Relaxed structures: LaScO3/CaZr0.75Ti0.25O3 on LaScO3(001)

Each layer is strained to the substrate's lattice, and an alloy is one ordered cell. In a superlattice, the layers' middles were held while the interfaces relaxed.

Bulk CaZr0.75Ti0.25O3, strained in its (001) plane, started from a⁻a⁻c⁻ tilts (CaZr0.75Ti0.25O3), relaxed in r2SCAN:
{"group": "P-1", "cell": {"a": 5.733, "b": 5.733, "c": 7.828, "alpha": 90.02, "beta": 90.53, "gamma": 90.0}, "sites": [["Ca", "2i", 0.0474, 0.4912, 0.2583], ["Ca", "2i", 0.4587, 0.9896, 0.7422], ["O", "2i", 0.0393, 0.106, 0.7491], ["O", "2i", 0.1989, 0.6987, 0.9469], ["O", "2i", 0.219, 0.705, 0.5489], ["O", "2i", 0.2942, 0.2207, 0.45], ["O", "2i", 0.3019, 0.1992, 0.056], ["O", "2i", 0.4679, 0.5959, 0.2601], ["Ti", "1h", 0.5, 0.5, 0.5], ["Zr", "1a", 0, 0, 0], ["Zr", "1b", 0, 0, 0.5], ["Zr", "1e", 0.5, 0.5, 0]]}

A superlattice of the two layers (11 Ca, 13 La, 72 O, 13 Sc, 3 Ti and 8 Zr atoms), relaxed in r2SCAN:
120
Lattice="5.733 0 0 0 5.733 0 0.0089 0.2003 47.8423" pbc="T T T"
Zr 5.7 5.709 0.037
Sc 2.886 2.838 0.055
O 3.974 1.055 0.363
O 4.641 3.944 0.372
O 0.617 0.27 1.961
Ca 5.686 2.66 2.045
O 2.326 3.083 2.065
Ca 2.906 5.458 2.052
O 4.043 1.297 3.527
O 4.503 4.099 3.511
Ti 2.832 2.87 3.897
Zr 5.724 5.746 3.914
O 1.271 1.752 4.303
O 1.7 4.548 4.294
Ca 2.818 0.325 5.818
O 3.421 2.741 5.8
Ca 0.044 3.155 5.82
O 5.128 5.575 5.865
O 1.145 1.799 7.389
O 1.73 4.661 7.412
Zr 0.003 0.073 7.827
Zr 2.87 2.939 7.827
O 4.01 1.217 8.243
O 4.594 4.079 8.266
O 0.612 0.316 9.791
Ca 5.678 2.721 9.845
O 2.321 3.142 9.863
Ca 2.921 5.553 9.85
O 4.046 1.361 11.359
O 4.473 4.152 11.35
Zr 0.005 0.109 11.741
Ti 2.871 2.976 11.741
O 1.27 1.8 12.132
O 1.697 4.59 12.124
Ca 2.822 0.398 13.632
O 3.422 2.809 13.619
Ca 0.065 3.23 13.637
O 5.131 5.636 13.691
O 1.144 1.878 15.224
O 1.74 4.744 15.253
Zr 0.005 0.148 15.656
Zr 2.874 3.011 15.661
O 4.01 1.289 16.073
O 4.602 4.151 16.098
O 0.604 0.394 17.627
Ca 5.705 2.803 17.673
O 2.314 3.209 17.69
Ca 2.914 5.623 17.655
O 4.02 1.417 19.218
O 4.435 4.234 19.163
Zr 0.013 0.19 19.588
Ti 2.927 3.063 19.581
O 1.256 1.848 20.006
O 1.68 4.659 19.956
O 3.414 2.933 21.434
O 5.193 5.691 21.544
La 2.823 0.439 21.61
Ca 0.107 3.294 21.619
O 1.198 1.883 23.114
O 1.717 4.775 23.165
Sc 2.862 3.073 23.534
Sc 0.021 0.19 23.556
O 4.033 1.358 23.904
O 4.546 4.245 23.99
La 5.688 2.843 25.55
O 0.562 0.377 25.571
O 2.316 3.229 25.56
La 2.932 5.697 25.562
O 4.058 1.374 27.163
O 4.563 4.238 27.169
Sc 0.007 0.201 27.593
Sc 2.878 3.063 27.591
O 1.195 1.887 28.023
O 1.695 4.755 28.012
La 2.818 0.428 29.617
O 3.44 2.89 29.62
La 0.065 3.295 29.615
O 5.178 5.757 29.621
O 1.191 1.891 31.224
O 1.693 4.758 31.224
Sc 0.009 0.2 31.647
Sc 2.875 3.067 31.647
O 4.058 1.376 32.071
O 4.56 4.242 32.071
O 0.573 0.375 33.672
La 5.687 2.837 33.672
O 2.312 3.242 33.672
La 2.931 5.704 33.672
O 4.058 1.376 35.272
O 4.56 4.242 35.272
Sc 0.009 0.2 35.696
Sc 2.875 3.067 35.696
O 1.191 1.891 36.12
O 1.693 4.758 36.12
La 2.82 0.43 37.72
O 3.439 2.892 37.72
La 0.064 3.296 37.72
O 5.178 5.758 37.72
O 1.19 1.891 39.325
O 1.695 4.757 39.322
Sc 0.009 0.198 39.74
Sc 2.877 3.064 39.745
O 4.058 1.371 40.168
O 4.562 4.239 40.168
O 0.573 0.366 41.764
La 5.692 2.833 41.765
O 2.317 3.237 41.769
La 2.933 5.699 41.768
O 4.068 1.371 43.369
O 4.562 4.235 43.373
Sc 0.015 0.186 43.774
Sc 2.88 3.059 43.799
O 1.204 1.867 44.203
O 1.686 4.74 44.208
La 2.806 0.428 45.818
O 3.437 2.881 45.828
La 0.064 3.265 45.803
O 5.191 5.765 45.819
O 1.205 1.829 47.347
O 1.667 4.701 47.383
